Relaxed structures from a DFT study of interstitial F in amorphous In-Zn oxide (In:Zn = 2:1)

They can include metastable forms and reference structures, such as a clean host or a free molecule. Learned potentials proposed many of the starting structures, and made any amorphous part.

A periodic cell (FIn48O96Zn24, charge -1), relaxed in r2SCAN:
169
Lattice="13.0295 0 0 0 13.0295 0 0 0 13.0295" pbc="T T T"
In 9.108 6.268 0.083
O 0.409 11.773 0.133
O 0.191 2.231 0.243
O 9.471 2.654 0.296
O 11.034 5.31 0.328
O 6.97 6.184 0.381
O 0.422 6.743 0.597
In 7.705 1.618 0.766
In 2.186 2.19 0.786
Zn 1.75 5.276 0.767
O 10.203 7.979 0.806
O 3.21 6.632 0.866
O 8.134 9.755 0.985
In 12.304 10.295 1.021
O 4.302 1.901 1.077
In 6.561 8.278 1.124
O 5.393 10.389 1.081
Zn 2.098 11.841 1.082
In 12.422 0.513 1.248
Zn 4.836 13.009 1.349
In 1.774 8.266 1.481
In 10.755 3.669 1.643
In 6.999 4.504 1.609
O 6.894 12.752 1.607
In 11.738 6.795 1.801
O 1.553 0.524 1.968
O 2.278 3.929 1.996
O 8.978 5.012 2.125
O 11.437 11.829 2.053
O 12.791 8.779 2.303
O 2.331 10.265 2.308
O 11.506 1.948 2.539
O 6.8 2.505 2.485
Zn 9.299 8.979 2.462
Zn 4.77 2.848 2.704
O 5.138 8.146 2.748
In 3.953 6.404 2.795
O 5.367 4.803 2.858
O 11.853 4.977 2.944
O 7.858 7.696 2.867
In 4.438 10.282 2.954
O 4.29 12.418 3.093
O 2.155 7.363 3.377
O 10.535 7.628 3.43
In 7.589 11.84 3.445
O 8.999 0.424 3.462
Zn 2.704 0.408 3.593
Zn 10.477 11.929 3.663
Zn 2.302 3.798 3.915
In 9.065 6.132 3.913
O 9.224 10.444 3.917
O 3.42 2.215 3.976
O 6.251 10.4 4.171
Zn 1.769 10.669 4.179
In 10.547 1.707 4.361
In 7.408 1.837 4.388
In 6.584 8.28 4.425
In 12.126 8.575 4.388
O 8.979 3.127 4.588
O 3.53 5.322 4.621
O 1.591 12.49 4.864
In 12.2 4.745 4.977
O 7.217 6.196 5.036
O 3.639 10.374 4.991
In 5.526 5 5.123
O 11.351 12.93 5.07
O 0.546 9.703 5.242
O 6.873 12.983 5.157
In 1.853 6.505 5.269
O 12.799 6.783 5.299
O 5.897 2.971 5.394
F 4.741 7.697 5.363
O 1.255 4.365 5.468
Zn 5.202 11.758 5.48
O 10.249 5.63 5.608
Zn 0.088 0.352 5.669
Zn 4.272 1.904 5.669
O 11.489 2.978 5.755
Zn 9.232 9.753 5.882
O 10.997 9.019 6.136
O 7.657 8.543 6.246
O 4.126 0.124 6.305
In 9.568 3.763 6.522
In 3.429 9.121 6.593
Zn 2.468 12.274 6.644
O 1.082 1.606 6.771
In 11.235 7.02 7.038
Zn 10.688 12.538 6.996
O 9.396 1.017 7.055
O 2.402 7.334 7.101
O 7.731 4.364 7.204
O 5.403 5.543 7.24
In 12.947 10.082 7.239
O 9.177 11.226 7.189
In 7.61 12.825 7.215
In 1.947 3.477 7.338
In 7.473 6.429 7.281
O 2.061 10.479 7.429
O 5.935 11.339 7.394
O 12.591 12.175 7.387
O 3.92 2.742 7.483
Zn 6.514 9.472 7.459
In 5.99 3.438 7.793
O 12.636 5.437 7.776
O 6.406 1.378 7.954
O 9.383 6.853 8.017
O 4.845 8.605 7.994
O 12.628 8.213 8.146
Zn 4.378 0.819 8.174
O 10.155 3.713 8.471
Zn 0.99 6.654 8.5
In 4.111 6.661 8.46
In 0.611 0.725 8.623
Zn 9.972 1.763 8.728
O 2.602 5.154 8.718
O 2.565 12.917 8.708
In 12.127 3.802 8.926
O 11.873 1.635 9.297
O 1.134 2.988 9.296
O 7.237 9.632 9.254
In 9.097 10.76 9.343
Zn 2.13 10.865 9.315
O 7.703 12.448 9.397
O 6.844 6.543 9.636
In 5.741 11.39 9.575
O 0.31 10.376 9.786
O 6.186 3.3 9.901
O 10.693 12.083 9.864
In 9.227 6.904 10.039
O 10.075 9.051 9.987
O 4.997 0.35 10.059
In 6.921 1.345 10.128
In 12.159 8.601 10.22
O 9.022 1.898 10.418
O 0.737 7.147 10.435
O 3.87 7.393 10.409
O 3.644 10.949 10.413
In 2.63 4.024 10.531
In 6.393 8.369 10.689
O 0.876 0.267 10.767
O 11.122 6.863 10.944
In 3.082 0.108 10.967
O 11.684 3.816 11.031
In 6.654 4.884 11.141
Zn 2.215 8.04 11.144
In 12.421 11.733 11.155
In 9.529 0.075 11.338
In 12.613 1.923 11.342
O 8.755 5.114 11.318
Zn 9.733 3.434 11.459
O 6.05 10.521 11.453
O 4.477 4.748 11.602
O 3.082 2.202 11.671
O 8.26 7.855 11.712
In 12.565 5.677 11.82
O 8.891 11.167 11.783
O 1.356 4.654 12.004
O 7.445 0.433 12.099
O 11.72 9.847 12.115
Zn 4.232 6.562 12.239
In 9.655 9.317 12.245
O 11.381 0.379 12.273
In 4.151 10.178 12.388
Zn 4.778 2.92 12.455
O 5.303 8.169 12.467
O 2.312 9.173 12.653
O 6.638 3.342 12.843
O 3.592 12.294 12.913
In 7.16 11.384 13.006

A periodic cell (FIn48O96Zn24, charge -1), relaxed in HSE06:
169
Lattice="13.0295 0 0 0 13.0295 0 0 0 13.0295" pbc="T T T"
In 9.102 6.284 0.076
O 0.404 11.77 0.134
O 0.22 2.202 0.215
O 9.445 2.674 0.316
O 11.011 5.318 0.324
O 7.005 6.223 0.44
O 0.413 6.739 0.6
In 7.685 1.634 0.754
In 2.192 2.174 0.787
Zn 1.748 5.271 0.76
O 10.191 7.982 0.801
O 3.217 6.62 0.87
O 8.106 9.733 0.979
In 12.308 10.305 1.027
O 4.303 1.905 1.064
In 6.545 8.281 1.138
O 5.372 10.382 1.08
Zn 2.097 11.833 1.083
In 12.426 0.522 1.24
Zn 4.831 13.003 1.338
In 1.774 8.255 1.486
In 7.007 4.516 1.616
O 6.898 12.746 1.603
In 10.723 3.693 1.654
In 11.727 6.802 1.783
O 1.55 0.523 1.964
O 2.262 3.909 1.984
O 11.464 11.841 2.057
O 8.971 5.01 2.166
O 12.791 8.782 2.291
O 2.333 10.251 2.314
O 11.485 1.962 2.509
O 6.808 2.505 2.482
Zn 9.285 8.985 2.462
Zn 4.776 2.851 2.693
In 3.963 6.408 2.791
O 5.139 8.147 2.755
O 5.372 4.807 2.852
O 11.857 4.988 2.925
O 7.854 7.719 2.912
In 4.432 10.287 2.955
O 4.273 12.407 3.073
O 2.161 7.343 3.372
O 10.544 7.624 3.409
O 8.994 0.421 3.466
In 7.584 11.848 3.451
Zn 2.702 0.409 3.59
Zn 10.469 11.947 3.646
Zn 2.313 3.792 3.908
In 9.057 6.167 3.917
O 9.214 10.463 3.908
O 3.434 2.212 3.976
O 6.244 10.409 4.166
Zn 1.774 10.665 4.189
In 10.555 1.714 4.337
In 7.41 1.83 4.38
In 6.571 8.291 4.44
In 12.128 8.545 4.381
O 8.98 3.087 4.615
O 3.544 5.32 4.609
In 12.203 4.76 4.948
O 1.6 12.489 4.871
O 7.211 6.192 5.044
O 3.641 10.353 5.001
In 5.528 4.998 5.127
O 11.349 12.952 5.062
O 0.503 9.723 5.221
O 6.886 12.987 5.163
In 1.865 6.486 5.261
O 12.817 6.772 5.294
O 5.912 2.977 5.386
F 4.739 7.693 5.36
O 1.263 4.364 5.472
Zn 5.216 11.743 5.5
O 10.249 5.641 5.594
Zn 0.092 0.341 5.672
Zn 4.295 1.895 5.664
O 11.491 3.003 5.706
Zn 9.223 9.739 5.878
O 10.974 8.972 6.102
O 4.138 0.116 6.308
O 7.633 8.539 6.256
In 9.584 3.779 6.506
In 3.421 9.111 6.601
Zn 2.477 12.274 6.649
O 1.072 1.605 6.787
In 11.224 7.021 7.042
Zn 10.683 12.526 6.973
O 9.394 0.982 7.088
O 2.395 7.327 7.085
O 7.746 4.359 7.204
In 12.96 10.082 7.214
O 9.176 11.205 7.199
In 7.615 12.816 7.225
In 1.963 3.461 7.335
O 5.414 5.535 7.251
In 7.477 6.413 7.274
O 2.058 10.469 7.428
O 5.947 11.339 7.418
O 12.588 12.156 7.388
O 3.935 2.741 7.469
Zn 6.504 9.463 7.492
In 6.013 3.425 7.783
O 12.599 5.467 7.811
O 6.419 1.371 7.956
O 9.373 6.846 8.025
O 4.829 8.584 7.984
O 12.602 8.251 8.137
Zn 4.387 0.82 8.172
O 10.182 3.693 8.437
Zn 0.975 6.669 8.495
In 4.106 6.65 8.464
In 0.61 0.726 8.626
Zn 9.983 1.761 8.737
O 2.613 5.14 8.706
O 2.558 12.92 8.709
In 12.132 3.807 8.936
O 11.889 1.637 9.306
O 1.131 3.009 9.276
O 7.235 9.64 9.279
In 9.103 10.763 9.34
Zn 2.125 10.883 9.316
O 7.706 12.438 9.407
In 5.75 11.396 9.596
O 6.841 6.547 9.657
O 0.325 10.371 9.839
O 6.22 3.284 9.884
O 10.688 12.067 9.9
In 9.24 6.9 10.041
O 10.075 9.064 9.993
O 5.002 0.351 10.057
In 6.935 1.332 10.123
In 12.15 8.618 10.213
O 9.03 1.884 10.431
O 0.712 7.17 10.422
O 3.826 7.369 10.403
O 3.652 10.958 10.412
In 2.615 4.033 10.525
In 6.437 8.372 10.714
O 0.878 0.264 10.759
O 11.123 6.873 10.939
In 3.086 0.115 10.965
O 11.689 3.813 11.032
In 6.657 4.869 11.105
Zn 2.192 8.048 11.144
In 12.425 11.732 11.171
In 12.604 1.91 11.338
O 8.743 5.119 11.322
In 9.53 0.067 11.352
Zn 9.727 3.434 11.476
O 6.052 10.532 11.468
O 4.491 4.75 11.572
O 3.075 2.212 11.657
O 8.289 7.854 11.7
In 12.553 5.686 11.818
O 8.896 11.178 11.832
O 1.352 4.693 11.98
O 7.445 0.444 12.104
O 11.709 9.856 12.136
Zn 4.227 6.566 12.225
In 9.659 9.323 12.244
O 11.379 0.385 12.276
In 4.154 10.18 12.381
Zn 4.768 2.943 12.452
O 5.322 8.164 12.452
O 2.338 9.155 12.672
O 6.63 3.377 12.854
O 3.582 12.293 12.9
In 7.159 11.377 13.021
